Relaxed structures from a DFT study of atomic Al adsorbed on Al-terminated θ-CuAl2(001) precovered with 15.7 Al per nm²

They can include metastable forms and reference structures, such as a clean host or a free molecule. Learned potentials proposed many of the starting structures, and made any amorphous part.

A slab (Al88Cu24), relaxed in rev-vdW-DF2 with the first 48 atoms held:
112
Lattice="12.0884 0 0 0 12.0884 0 0 0 25" pbc="T T F"
Al 3.979 0.957 6
Al 10.023 0.957 6
Al 0.957 2.065 6
Al 7.001 2.065 6
Al 5.088 3.979 6
Al 11.132 3.979 6
Al 2.065 5.088 6
Al 8.11 5.088 6
Al 3.979 7.001 6
Al 10.023 7.001 6
Al 0.957 8.11 6
Al 7.001 8.11 6
Al 5.088 10.023 6
Al 11.132 10.023 6
Al 2.065 11.132 6
Al 8.11 11.132 6
Cu 0 0 7.218
Cu 6.044 0 7.218
Cu 3.022 3.022 7.218
Cu 9.066 3.022 7.218
Cu 0 6.044 7.218
Cu 6.044 6.044 7.218
Cu 3.022 9.066 7.218
Cu 9.066 9.066 7.218
Al 2.065 0.957 8.435
Al 8.11 0.957 8.435
Al 5.088 2.065 8.435
Al 11.132 2.065 8.435
Al 0.957 3.979 8.435
Al 7.001 3.979 8.435
Al 3.979 5.088 8.435
Al 10.023 5.088 8.435
Al 2.065 7.001 8.435
Al 8.11 7.001 8.435
Al 5.088 8.11 8.435
Al 11.132 8.11 8.435
Al 0.957 10.023 8.435
Al 7.001 10.023 8.435
Al 3.979 11.132 8.435
Al 10.023 11.132 8.435
Cu 0 0 9.653
Cu 6.044 0 9.653
Cu 3.022 3.022 9.653
Cu 9.066 3.022 9.653
Cu 0 6.044 9.653
Cu 6.044 6.044 9.653
Cu 3.022 9.066 9.653
Cu 9.066 9.066 9.653
Al 9.99 6.992 10.747
Al 3.974 0.943 10.782
Al 9.985 0.919 10.787
Al 0.96 2.068 10.798
Al 7.003 2.094 10.808
Al 5.054 4.028 10.84
Al 11.16 3.962 10.802
Al 2.088 5.103 10.847
Al 8.071 5.093 10.816
Al 1.006 8.06 10.835
Al 6.983 8.128 10.841
Al 5.115 10.01 10.837
Al 11.148 10.003 10.783
Al 2.097 11.124 10.776
Al 3.991 7.002 10.891
Al 8.088 11.123 10.87
Cu 6.099 0.018 12.14
Cu 2.978 3.023 12.126
Cu 9.088 3.059 12.121
Cu 0.019 6.005 12.12
Cu 3.055 9.047 12.14
Cu 0.029 12.056 12.098
Cu 6.013 6.042 12.166
Cu 9.064 9.138 12.151
Al 5.142 2.187 12.926
Al 2.131 0.858 13.042
Al 11.204 2.054 13.008
Al 9.902 5.27 12.974
Al 11.166 8.104 12.976
Al 0.921 9.965 13.001
Al 7.986 7.146 13.188
Al 4.09 11.077 13.18
Al 10.048 11.226 13.19
Al 8.162 1.041 13.276
Al 0.971 4.011 13.304
Al 7.084 3.98 13.253
Al 3.914 5.08 13.28
Al 2.073 6.972 13.309
Al 5.095 8.155 13.364
Al 7.037 10.111 13.435
Al 5.927 0.324 14.763
Al 2.982 2.79 14.792
Al 9.4 3.276 14.772
Al 6.053 5.924 14.817
Al 11.845 6.106 14.758
Al 9.353 9.043 14.772
Al 2.841 9.25 14.783
Al 0.313 11.844 14.933
Al 9.909 0.695 15.402
Al 5.588 3.028 15.393
Al 9.203 6.274 15.434
Al 0.065 8.946 15.364
Al 3.053 0.056 15.507
Al 12.054 2.46 15.463
Al 6.969 8.316 15.693
Al 1.326 4.496 16.232
Al 3.92 4.964 16.222
Al 1.808 7.144 16.222
Al 4.444 7.628 16.238
Al 4.996 10.319 16.166
Al 7.776 10.913 16.188
Al 7.675 1.667 16.382
Al 7.619 4.401 16.51
Al 10.518 10.571 16.686

A slab (Al88Cu24), relaxed in rev-vdW-DF2 with the first 48 atoms held:
112
Lattice="12.0884 0 0 0 12.0884 0 0 0 25" pbc="T T F"
Al 3.979 0.957 6
Al 10.023 0.957 6
Al 0.957 2.065 6
Al 7.001 2.065 6
Al 5.088 3.979 6
Al 11.132 3.979 6
Al 2.065 5.088 6
Al 8.11 5.088 6
Al 3.979 7.001 6
Al 10.023 7.001 6
Al 0.957 8.11 6
Al 7.001 8.11 6
Al 5.088 10.023 6
Al 11.132 10.023 6
Al 2.065 11.132 6
Al 8.11 11.132 6
Cu 0 0 7.218
Cu 6.044 0 7.218
Cu 3.022 3.022 7.218
Cu 9.066 3.022 7.218
Cu 0 6.044 7.218
Cu 6.044 6.044 7.218
Cu 3.022 9.066 7.218
Cu 9.066 9.066 7.218
Al 2.065 0.957 8.435
Al 8.11 0.957 8.435
Al 5.088 2.065 8.435
Al 11.132 2.065 8.435
Al 0.957 3.979 8.435
Al 7.001 3.979 8.435
Al 3.979 5.088 8.435
Al 10.023 5.088 8.435
Al 2.065 7.001 8.435
Al 8.11 7.001 8.435
Al 5.088 8.11 8.435
Al 11.132 8.11 8.435
Al 0.957 10.023 8.435
Al 7.001 10.023 8.435
Al 3.979 11.132 8.435
Al 10.023 11.132 8.435
Cu 0 0 9.653
Cu 6.044 0 9.653
Cu 3.022 3.022 9.653
Cu 9.066 3.022 9.653
Cu 0 6.044 9.653
Cu 6.044 6.044 9.653
Cu 3.022 9.066 9.653
Cu 9.066 9.066 9.653
Al 3.968 0.946 10.775
Al 7.042 2.037 10.824
Al 0.943 2.08 10.836
Al 5.058 4.021 10.826
Al 11.153 3.958 10.833
Al 8.125 5.104 10.772
Al 10.005 6.985 10.772
Al 0.984 8.069 10.824
Al 6.98 8.13 10.833
Al 5.103 10.007 10.836
Al 11.089 10.053 10.826
Al 2.076 11.143 10.775
Al 10.02 0.945 10.857
Al 2.077 5.09 10.857
Al 3.968 6.998 10.858
Al 8.111 11.142 10.859
Cu 12.067 0.003 12.122
Cu 3.022 3.043 12.122
Cu 9.102 2.996 12.13
Cu 0.025 6.011 12.13
Cu 6.015 6.077 12.131
Cu 3.022 9.043 12.121
Cu 9.031 9.095 12.131
Cu 6.066 12.086 12.12
Al 5.159 2.135 12.95
Al 6.998 3.973 12.987
Al 11.135 8.116 12.986
Al 0.885 9.955 12.95
Al 2.059 0.964 13.108
Al 10.026 5.086 13.126
Al 8.099 7.01 13.127
Al 3.986 11.123 13.107
Al 8.142 0.915 13.317
Al 11.14 2.039 13.33
Al 0.989 3.976 13.33
Al 3.936 5.114 13.327
Al 2.107 6.966 13.32
Al 5.057 8.114 13.335
Al 6.991 10.049 13.335
Al 9.993 11.175 13.322
Al 5.848 0.278 14.776
Al 3.312 2.817 14.786
Al 8.907 3.187 14.753
Al 6.209 5.877 14.754
Al 11.921 6.211 14.752
Al 9.228 8.901 14.755
Al 2.737 9.261 14.775
Al 0.2 11.809 14.782
Al 6.103 3.071 15.397
Al 12.031 9.017 15.396
Al 0.854 2.176 15.533
Al 3.024 12.082 15.518
Al 9.064 6.047 15.572
Al 5.179 9.924 15.554
Al 10.467 1.417 16.116
Al 1.62 4.656 16.101
Al 4.425 7.434 16.101
Al 7.664 10.672 16.112
Al 7.813 1.256 16.331
Al 10.96 4.16 16.27
Al 4.292 4.778 16.345
Al 1.752 7.31 16.343
Al 7.169 7.933 16.266
Al 10.319 10.832 16.334

A slab (Al88Cu24), relaxed in rev-vdW-DF2 with the first 48 atoms held:
112
Lattice="12.0884 0 0 0 12.0884 0 0 0 25" pbc="T T F"
Al 3.979 0.957 6
Al 10.023 0.957 6
Al 0.957 2.065 6
Al 7.001 2.065 6
Al 5.088 3.979 6
Al 11.132 3.979 6
Al 2.065 5.088 6
Al 8.11 5.088 6
Al 3.979 7.001 6
Al 10.023 7.001 6
Al 0.957 8.11 6
Al 7.001 8.11 6
Al 5.088 10.023 6
Al 11.132 10.023 6
Al 2.065 11.132 6
Al 8.11 11.132 6
Cu 0 0 7.218
Cu 6.044 0 7.218
Cu 3.022 3.022 7.218
Cu 9.066 3.022 7.218
Cu 0 6.044 7.218
Cu 6.044 6.044 7.218
Cu 3.022 9.066 7.218
Cu 9.066 9.066 7.218
Al 2.065 0.957 8.435
Al 8.11 0.957 8.435
Al 5.088 2.065 8.435
Al 11.132 2.065 8.435
Al 0.957 3.979 8.435
Al 7.001 3.979 8.435
Al 3.979 5.088 8.435
Al 10.023 5.088 8.435
Al 2.065 7.001 8.435
Al 8.11 7.001 8.435
Al 5.088 8.11 8.435
Al 11.132 8.11 8.435
Al 0.957 10.023 8.435
Al 7.001 10.023 8.435
Al 3.979 11.132 8.435
Al 10.023 11.132 8.435
Cu 0 0 9.653
Cu 6.044 0 9.653
Cu 3.022 3.022 9.653
Cu 9.066 3.022 9.653
Cu 0 6.044 9.653
Cu 6.044 6.044 9.653
Cu 3.022 9.066 9.653
Cu 9.066 9.066 9.653
Al 3.993 0.939 10.777
Al 7.054 2.01 10.847
Al 0.943 2.075 10.805
Al 5.095 3.961 10.796
Al 11.141 3.965 10.805
Al 2.097 5.12 10.805
Al 8.109 5.107 10.772
Al 10.005 7.015 10.777
Al 0.939 8.117 10.797
Al 6.98 8.127 10.828
Al 5.104 10.002 10.829
Al 11.076 10.076 10.847
Al 2.085 11.132 10.772
Al 10.014 0.948 10.863
Al 3.999 7.021 10.879
Al 8.114 11.136 10.887
Cu 0.002 0.046 12.129
Cu 3.022 3.001 12.113
Cu 9.112 3.025 12.129
Cu 5.996 6.038 12.13
Cu 12.067 6.044 12.113
Cu 3.016 9.018 12.13
Cu 9.041 9.114 12.141
Cu 6.091 12.063 12.141
Al 2.185 0.829 13.009
Al 5.097 2.076 13.04
Al 0.917 3.939 13.036
Al 6.981 3.905 12.975
Al 9.895 5.207 13.009
Al 11.143 8.119 13.04
Al 0.884 10.004 12.976
Al 3.927 5.052 13.23
Al 2.029 6.949 13.231
Al 7.987 7.116 13.175
Al 4.093 11.009 13.175
Al 8.177 0.969 13.297
Al 11.103 2.038 13.333
Al 10.034 11.199 13.297
Al 5.063 8.085 13.416
Al 6.976 9.998 13.4
Al 6.173 5.782 14.726
Al 2.761 9.195 14.726
Al 5.944 0.176 14.773
Al 3.054 2.709 14.84
Al 8.999 3.291 14.798
Al 11.775 6.075 14.841
Al 9.243 8.966 14.774
Al 0.268 12.022 14.797
Al 6.207 2.897 15.382
Al 2.206 5.228 15.357
Al 11.963 9.23 15.382
Al 0.293 3.314 15.495
Al 9.025 6.04 15.48
Al 3.016 12.049 15.48
Al 7.065 7.954 16.004
Al 4.928 10.09 16.01
Al 4.364 7.386 16.082
Al 8.032 1.16 16.228
Al 10.647 1.581 16.199
Al 7.577 10.6 16.204
Al 10.226 11.055 16.227
Al 4.492 4.537 16.432
Al 1.514 7.514 16.431
Al 2.978 6 18

A slab (Al88Cu24), relaxed in rev-vdW-DF2 with the first 48 atoms held:
112
Lattice="12.0884 0 0 0 12.0884 0 0 0 25" pbc="T T F"
Al 3.979 0.957 6
Al 10.023 0.957 6
Al 0.957 2.065 6
Al 7.001 2.065 6
Al 5.088 3.979 6
Al 11.132 3.979 6
Al 2.065 5.088 6
Al 8.11 5.088 6
Al 3.979 7.001 6
Al 10.023 7.001 6
Al 0.957 8.11 6
Al 7.001 8.11 6
Al 5.088 10.023 6
Al 11.132 10.023 6
Al 2.065 11.132 6
Al 8.11 11.132 6
Cu 0 0 7.218
Cu 6.044 0 7.218
Cu 3.022 3.022 7.218
Cu 9.066 3.022 7.218
Cu 0 6.044 7.218
Cu 6.044 6.044 7.218
Cu 3.022 9.066 7.218
Cu 9.066 9.066 7.218
Al 2.065 0.957 8.435
Al 8.11 0.957 8.435
Al 5.088 2.065 8.435
Al 11.132 2.065 8.435
Al 0.957 3.979 8.435
Al 7.001 3.979 8.435
Al 3.979 5.088 8.435
Al 10.023 5.088 8.435
Al 2.065 7.001 8.435
Al 8.11 7.001 8.435
Al 5.088 8.11 8.435
Al 11.132 8.11 8.435
Al 0.957 10.023 8.435
Al 7.001 10.023 8.435
Al 3.979 11.132 8.435
Al 10.023 11.132 8.435
Cu 0 0 9.653
Cu 6.044 0 9.653
Cu 3.022 3.022 9.653
Cu 9.066 3.022 9.653
Cu 0 6.044 9.653
Cu 6.044 6.044 9.653
Cu 3.022 9.066 9.653
Cu 9.066 9.066 9.653
Al 9.973 0.939 10.736
Al 3.952 0.95 10.806
Al 0.983 2.063 10.818
Al 7.002 2.087 10.822
Al 5.053 4.03 10.849
Al 11.165 3.953 10.813
Al 8.085 5.1 10.79
Al 9.992 6.992 10.768
Al 11.182 9.983 10.758
Al 2.075 11.123 10.812
Al 2.078 5.092 10.868
Al 3.97 7.015 10.902
Al 1.014 8.061 10.863
Al 6.977 8.126 10.86
Al 5.092 10.01 10.865
Al 8.06 11.128 10.861
Cu 12.083 0.002 12.004
Cu 2.982 2.974 12.143
Cu 9.091 3.024 12.116
Cu 12.072 6.016 12.129
Cu 9.052 9.123 12.134
Cu 6.053 0.03 12.162
Cu 6.007 6.084 12.165
Cu 2.987 9.062 12.18
Al 9.99 11.338 12.935
Al 11.201 2.056 13.001
Al 5.165 2.227 12.967
Al 9.881 5.22 12.966
Al 11.217 8.177 12.971
Al 3.899 11.2 13.094
Al 7.108 4.023 13.163
Al 0.894 10.187 13.201
Al 1.806 0.954 13.323
Al 1.005 4.023 13.319
Al 3.883 5.072 13.259
Al 2.014 6.962 13.323
Al 8.014 7.172 13.282
Al 8.064 1.074 13.362
Al 5.067 8.156 13.384
Al 6.951 10.102 13.435
Al 9.312 9.332 14.63
Al 5.831 0.333 14.779
Al 3.138 2.738 14.801
Al 9.432 3.079 14.829
Al 6.071 5.901 14.775
Al 11.723 6.085 14.816
Al 2.853 9.185 14.822
Al 10.016 0.375 15.337
Al 0.185 2.131 15.429
Al 8.809 5.596 15.399
Al 0.1 8.808 15.407
Al 5.872 3.157 15.45
Al 3.156 12.035 15.58
Al 5.226 10.05 15.8
Al 0.507 11.48 15.754
Al 7.313 8.035 16.006
Al 1.301 4.383 16.122
Al 3.948 4.904 16.161
Al 1.897 7.001 16.229
Al 7.759 1.508 16.288
Al 4.559 7.53 16.261
Al 7.757 10.899 16.254
Al 10.029 7.599 16.663
Al 10.438 10.247 17.004

A slab (Al88Cu24), relaxed in rev-vdW-DF2 with the first 48 atoms held:
112
Lattice="12.0884 0 0 0 12.0884 0 0 0 25" pbc="T T F"
Al 3.979 0.957 6
Al 10.023 0.957 6
Al 0.957 2.065 6
Al 7.001 2.065 6
Al 5.088 3.979 6
Al 11.132 3.979 6
Al 2.065 5.088 6
Al 8.11 5.088 6
Al 3.979 7.001 6
Al 10.023 7.001 6
Al 0.957 8.11 6
Al 7.001 8.11 6
Al 5.088 10.023 6
Al 11.132 10.023 6
Al 2.065 11.132 6
Al 8.11 11.132 6
Cu 0 0 7.218
Cu 6.044 0 7.218
Cu 3.022 3.022 7.218
Cu 9.066 3.022 7.218
Cu 0 6.044 7.218
Cu 6.044 6.044 7.218
Cu 3.022 9.066 7.218
Cu 9.066 9.066 7.218
Al 2.065 0.957 8.435
Al 8.11 0.957 8.435
Al 5.088 2.065 8.435
Al 11.132 2.065 8.435
Al 0.957 3.979 8.435
Al 7.001 3.979 8.435
Al 3.979 5.088 8.435
Al 10.023 5.088 8.435
Al 2.065 7.001 8.435
Al 8.11 7.001 8.435
Al 5.088 8.11 8.435
Al 11.132 8.11 8.435
Al 0.957 10.023 8.435
Al 7.001 10.023 8.435
Al 3.979 11.132 8.435
Al 10.023 11.132 8.435
Cu 0 0 9.653
Cu 6.044 0 9.653
Cu 3.022 3.022 9.653
Cu 9.066 3.022 9.653
Cu 0 6.044 9.653
Cu 6.044 6.044 9.653
Cu 3.022 9.066 9.653
Cu 9.066 9.066 9.653
Al 9.98 0.942 10.81
Al 3.945 0.957 10.772
Al 0.963 2.067 10.842
Al 7.009 2.058 10.819
Al 5.045 4.004 10.839
Al 11.162 3.95 10.816
Al 8.11 5.098 10.783
Al 10.019 7 10.796
Al 1.007 8.094 10.821
Al 6.996 8.127 10.823
Al 5.116 10.01 10.843
Al 11.141 10.036 10.802
Al 2.043 11.136 10.803
Al 2.075 5.091 10.866
Al 3.972 6.998 10.864
Al 8.117 11.123 10.862
Cu 12.025 0.021 12.041
Cu 2.975 3.006 12.145
Cu 9.069 3.018 12.116
Cu 0.011 6.04 12.125
Cu 6.014 6.039 12.115
Cu 9.106 9.102 12.14
Cu 6.08 12.075 12.14
Cu 3.025 9.094 12.152
Al 11.328 8.242 12.925
Al 5.106 2.114 12.99
Al 6.991 3.938 13.037
Al 3.855 11.317 13.005
Al 11.121 2.069 13.131
Al 9.981 5.124 13.052
Al 8.096 7.019 13.082
Al 5.199 8.117 13.245
Al 1.776 1.006 13.331
Al 8.166 0.981 13.306
Al 0.968 4.03 13.32
Al 3.918 5.113 13.271
Al 2.057 6.971 13.3
Al 7.113 10.075 13.343
Al 0.957 10.275 13.256
Al 10.095 11.166 13.305
Al 3.084 9.171 14.617
Al 5.915 0.141 14.713
Al 3.149 2.819 14.795
Al 9.038 3.261 14.842
Al 6.184 5.833 14.777
Al 11.799 6.212 14.789
Al 9.402 8.837 14.763
Al 10.108 0.78 15.423
Al 5.924 3.091 15.399
Al 0.057 8.927 15.408
Al 3.273 0.094 15.518
Al 0.338 2.266 15.469
Al 9.032 6.024 15.457
Al 6.897 8.316 15.498
Al 0.599 11.631 15.801
Al 1.402 4.539 16.119
Al 7.765 10.812 16.14
Al 4.069 4.903 16.196
Al 4.514 7.526 16.24
Al 1.864 7.183 16.257
Al 7.695 1.423 16.359
Al 5.059 10.247 16.523
Al 10.371 10.5 16.652
Al 2.396 9.906 17.117

A slab (Al87Cu24), relaxed in rev-vdW-DF2 with the first 48 atoms held:
111
Lattice="12.0884 0 0 0 12.0884 0 0 0 25" pbc="T T F"
Al 3.979 0.957 6
Al 10.023 0.957 6
Al 0.957 2.065 6
Al 7.001 2.065 6
Al 5.088 3.979 6
Al 11.132 3.979 6
Al 2.065 5.088 6
Al 8.11 5.088 6
Al 3.979 7.001 6
Al 10.023 7.001 6
Al 0.957 8.11 6
Al 7.001 8.11 6
Al 5.088 10.023 6
Al 11.132 10.023 6
Al 2.065 11.132 6
Al 8.11 11.132 6
Cu 0 0 7.218
Cu 6.044 0 7.218
Cu 3.022 3.022 7.218
Cu 9.066 3.022 7.218
Cu 0 6.044 7.218
Cu 6.044 6.044 7.218
Cu 3.022 9.066 7.218
Cu 9.066 9.066 7.218
Al 2.065 0.957 8.435
Al 8.11 0.957 8.435
Al 5.088 2.065 8.435
Al 11.132 2.065 8.435
Al 0.957 3.979 8.435
Al 7.001 3.979 8.435
Al 3.979 5.088 8.435
Al 10.023 5.088 8.435
Al 2.065 7.001 8.435
Al 8.11 7.001 8.435
Al 5.088 8.11 8.435
Al 11.132 8.11 8.435
Al 0.957 10.023 8.435
Al 7.001 10.023 8.435
Al 3.979 11.132 8.435
Al 10.023 11.132 8.435
Cu 0 0 9.653
Cu 6.044 0 9.653
Cu 3.022 3.022 9.653
Cu 9.066 3.022 9.653
Cu 0 6.044 9.653
Cu 6.044 6.044 9.653
Cu 3.022 9.066 9.653
Cu 9.066 9.066 9.653
Al 3.961 0.946 10.79
Al 9.993 0.931 10.81
Al 0.964 2.062 10.841
Al 7.011 2.066 10.813
Al 11.159 3.946 10.806
Al 5.042 4.026 10.838
Al 8.103 5.109 10.77
Al 10.004 6.995 10.766
Al 1 8.076 10.841
Al 6.981 8.138 10.837
Al 11.129 10.031 10.813
Al 2.076 11.134 10.802
Al 2.083 5.095 10.855
Al 3.971 7.016 10.884
Al 5.103 10.014 10.853
Al 8.102 11.129 10.88
Cu 6.092 0.014 12.146
Cu 12.074 0.003 12.064
Cu 2.993 3.003 12.126
Cu 9.071 3.026 12.116
Cu 0.007 5.996 12.118
Cu 6.002 6.085 12.13
Cu 9.067 9.124 12.147
Cu 3.018 9.056 12.154
Al 5.124 2.15 12.966
Al 6.992 3.976 13.012
Al 9.927 5.171 13.011
Al 11.208 8.125 12.954
Al 11.132 2.063 13.111
Al 0.902 10.06 13.069
Al 3.969 11.165 13.101
Al 1.931 0.945 13.243
Al 8.038 7.087 13.168
Al 8.209 0.954 13.29
Al 0.989 3.984 13.293
Al 3.902 5.094 13.282
Al 2.057 6.973 13.311
Al 10.144 11.179 13.335
Al 5.088 8.142 13.367
Al 7.04 10.063 13.403
Al 5.957 0.29 14.74
Al 6.156 5.861 14.744
Al 9.326 8.932 14.738
Al 3.183 2.778 14.793
Al 8.992 3.275 14.826
Al 11.845 6.092 14.765
Al 2.823 9.227 14.801
Al 10.112 0.846 15.432
Al 0.394 2.254 15.407
Al 5.998 3.116 15.384
Al 0.028 8.837 15.387
Al 0.543 11.608 15.35
Al 9.105 6.002 15.476
Al 3.246 12.075 15.564
Al 5.238 10.002 15.7
Al 7.241 7.955 16.104
Al 7.81 10.784 16.125
Al 1.458 4.477 16.164
Al 4.113 4.842 16.239
Al 4.52 7.481 16.17
Al 1.85 7.109 16.252
Al 7.725 1.424 16.452
Al 10.46 10.552 16.587
